Relaxed surfaces of TiSi3Mn4Co8 (Pm-3m)

Miller indices refer to the conventional cell with roughly a = 5.6 Å. A slab's termination, or an adsorbate's site, needn't be the most stable one. Unless it was free, the lattice is the bulk crystal's, which may come from another functional.

A (110) slab (24 Co, 12 Mn, 9 Si and 3 Ti atoms, net moment 64.2 μB), relaxed in r2SCAN with the first 16 atoms held:
48
Lattice="5.6467 0 0 0 7.9857 0 0 0 24.7034" pbc="T T F"
Co 1.427 3.993 11.343
Co 4.22 3.993 11.343
Co 1.427 0 11.386
Co 4.22 0 11.386
Mn 0 1.996 11.364
Si 2.823 1.996 11.364
Mn 0 5.989 11.364
Si 2.823 5.989 11.364
Si 0 0 13.361
Mn 2.823 0 13.361
Co 1.427 1.975 13.361
Co 4.22 1.975 13.361
Ti 0 3.993 13.361
Mn 2.823 3.993 13.361
Co 1.427 6.011 13.361
Co 4.22 6.011 13.361
Co 1.52 0 7.332
Co 4.127 0 7.332
Mn 0 2.02 7.3
Mn 0 5.966 7.3
Co 1.488 3.993 7.4
Co 4.158 3.993 7.4
Si 2.823 2.026 7.494
Si 2.823 5.96 7.494
Ti 0 0 9.291
Si 0 3.993 9.326
Mn 2.823 0 9.375
Co 1.411 2.022 9.38
Co 4.236 2.022 9.38
Mn 2.823 3.993 9.382
Co 1.411 5.964 9.38
Co 4.236 5.964 9.38
Mn 0 1.989 15.336
Mn 0 5.997 15.336
Co 1.408 0 15.355
Co 4.238 0 15.355
Si 2.823 1.984 15.368
Co 1.457 3.993 15.363
Co 4.19 3.993 15.363
Si 2.823 6.002 15.368
Si 0 3.993 17.227
Co 1.358 2.015 17.286
Co 4.289 2.015 17.286
Co 1.358 5.97 17.286
Co 4.289 5.97 17.286
Mn 2.823 0 17.378
Ti 0 0 17.486
Mn 2.823 3.993 17.495

A (100) slab (16 Co, 8 Mn, 6 Si and 2 Ti atoms, net moment 45.2 μB), relaxed in r2SCAN with the first 16 atoms held:
32
Lattice="5.6467 0 0 0 5.6467 0 0 0 24.5969" pbc="T T F"
Ti 0 0 10.173
Mn 2.823 0 10.173
Mn 0 2.823 10.173
Si 2.823 2.823 10.173
Co 1.427 1.427 11.6
Co 4.22 1.427 11.6
Co 1.427 4.22 11.6
Co 4.22 4.22 11.6
Mn 0 0 12.997
Si 2.823 0 12.997
Si 0 2.823 12.997
Mn 2.823 2.823 12.997
Co 1.427 1.427 14.393
Co 4.22 1.427 14.393
Co 1.427 4.22 14.393
Co 4.22 4.22 14.393
Mn 2.823 2.823 7.134
Mn 0 0 7.225
Si 2.823 0 7.523
Si 0 2.823 7.523
Co 1.439 1.439 8.692
Co 4.208 1.439 8.692
Co 1.439 4.208 8.692
Co 4.208 4.208 8.692
Si 2.823 2.823 15.679
Mn 2.823 0 15.847
Mn 0 2.823 15.847
Ti 0 0 16.004
Co 1.574 1.574 17.243
Co 4.073 1.574 17.243
Co 1.574 4.073 17.243
Co 4.073 4.073 17.243

A (210) slab (40 Co, 20 Mn, 15 Si and 5 Ti atoms, net moment 109.9 μB), relaxed in r2SCAN with the first 28 atoms held:
80
Lattice="5.6467 0 0 0 12.6264 0 0 0 27.3535" pbc="T T F"
Si 0 1.263 11.776
Mn 2.823 1.263 11.776
Mn 0 7.576 11.776
Si 2.823 7.576 11.776
Co 1.427 3.136 12.401
Co 4.22 3.136 12.401
Co 1.427 9.463 12.428
Co 4.22 9.463 12.428
Ti 0 5.051 13.039
Mn 2.823 5.051 13.039
Mn 0 11.364 13.039
Si 2.823 11.364 13.039
Co 1.427 0.638 13.65
Co 4.22 0.638 13.65
Co 1.427 6.965 13.677
Co 4.22 6.965 13.677
Mn 0 2.525 14.301
Si 2.823 2.525 14.301
Si 0 8.839 14.301
Mn 2.823 8.839 14.301
Co 1.427 10.712 14.926
Co 4.22 10.712 14.926
Co 1.427 4.413 14.953
Co 4.22 4.413 14.953
Ti 0 0 15.564
Mn 2.823 0 15.564
Mn 0 6.313 15.564
Si 2.823 6.313 15.564
Co 1.575 0.365 7.449
Co 4.072 0.365 7.449
Ti 0 2.486 7.896
Mn 2.823 2.508 7.927
Mn 0 8.779 7.926
Si 2.823 8.934 8.196
Co 1.356 4.343 8.641
Co 4.291 4.343 8.641
Co 1.495 10.799 8.565
Co 4.152 10.799 8.565
Mn 2.823 6.302 9.038
Mn 0 0.008 9.257
Si 2.823 0.016 9.389
Si 0 6.236 9.353
Co 1.41 1.895 9.893
Co 4.237 1.895 9.893
Co 1.411 8.139 9.853
Co 4.236 8.139 9.853
Mn 0 3.776 10.528
Si 2.823 3.79 10.485
Ti 0 10.103 10.453
Mn 2.823 10.092 10.528
Co 1.46 5.694 11.109
Co 4.187 5.694 11.109
Co 1.416 12.005 11.171
Co 4.23 12.005 11.171
Co 1.405 1.916 16.21
Co 4.241 1.916 16.21
Co 1.419 8.216 16.164
Co 4.228 8.216 16.164
Mn 2.823 3.783 16.822
Mn 0 10.087 16.829
Si 2.823 10.076 16.841
Si 0 3.767 16.877
Co 1.408 5.651 17.412
Co 4.238 5.651 17.412
Co 1.457 12.01 17.506
Co 4.19 12.01 17.506
Si 2.823 1.291 17.979
Mn 2.823 7.585 18.062
Mn 0 1.262 18.223
Ti 0 7.578 18.167
Co 1.501 3.173 18.731
Co 4.145 3.173 18.731
Co 1.429 9.475 18.754
Co 4.218 9.475 18.754
Si 0 11.252 19.144
Si 2.823 5.149 19.204
Mn 0 5.04 19.402
Mn 2.823 11.475 19.476
Co 1.484 6.994 19.945
Co 4.163 6.994 19.945

A (211) slab (40 Co, 20 Mn, 15 Si and 5 Ti atoms, net moment 111.6 μB), relaxed in r2SCAN with the first 32 atoms held:
80
Lattice="7.9857 0 0 0 9.7804 0 0 0 25.1107" pbc="T T F"
Si 1.996 0 10.833
Si 5.989 0 10.833
Co 1.975 2.436 10.82
Co 6.011 2.436 10.82
Mn 1.996 4.89 10.833
Mn 5.989 4.89 10.833
Co 2.018 7.344 10.845
Co 5.968 7.344 10.845
Co 0 0.824 11.961
Co 3.993 0.789 11.985
Si 0 3.26 11.985
Ti 3.993 3.26 11.985
Co 0 5.697 12.01
Co 3.993 5.731 11.985
Mn 0 8.15 11.985
Mn 3.993 8.15 11.985
Mn 1.996 1.63 13.138
Mn 5.989 1.63 13.138
Si 1.996 6.52 13.138
Si 5.989 6.52 13.138
Co 2.018 8.957 13.125
Co 5.968 8.957 13.125
Co 1.975 4.084 13.15
Co 6.011 4.084 13.15
Ti 0 0 14.29
Si 3.993 0 14.29
Co 3.993 2.436 14.315
Co 0 2.471 14.29
Mn 0 4.89 14.29
Mn 3.993 4.89 14.29
Co 0 7.309 14.29
Co 3.993 7.344 14.266
Mn 0 4.811 7.336
Mn 3.993 4.804 7.257
Co 0 7.369 7.304
Ti 3.993 9.702 7.322
Co 0 2.314 7.453
Co 3.993 2.356 7.504
Co 3.993 7.279 7.5
Si 0 9.753 7.604
Co 2.008 0.873 8.465
Co 5.978 0.873 8.465
Co 2.046 5.682 8.491
Co 5.939 5.682 8.491
Mn 1.992 8.157 8.493
Mn 5.994 8.157 8.493
Si 1.992 3.254 8.558
Si 5.994 3.254 8.558
Co 3.993 4.085 9.634
Ti 0 6.513 9.61
Mn 0 1.63 9.698
Mn 3.993 1.612 9.708
Co 0 4.048 9.666
Si 3.993 6.511 9.725
Co 0 8.99 9.742
Co 3.993 8.971 9.663
Co 2.038 0.843 15.397
Co 5.948 0.843 15.397
Si 2 3.263 15.447
Si 5.986 3.263 15.447
Mn 2.011 8.15 15.431
Mn 5.975 8.15 15.431
Co 1.991 5.703 15.45
Co 5.994 5.703 15.45
Si 0 6.491 16.52
Mn 0 1.627 16.621
Co 0 4.058 16.583
Co 3.993 4.054 16.619
Mn 3.993 1.636 16.67
Ti 3.993 6.527 16.689
Co 0 8.917 16.651
Co 3.993 8.957 16.67
Si 1.996 0.054 17.531
Si 5.989 0.054 17.531
Co 1.978 2.429 17.702
Co 6.007 2.429 17.702
Co 1.82 7.48 17.722
Co 6.165 7.48 17.722
Mn 1.962 4.906 17.778
Mn 6.024 4.906 17.778
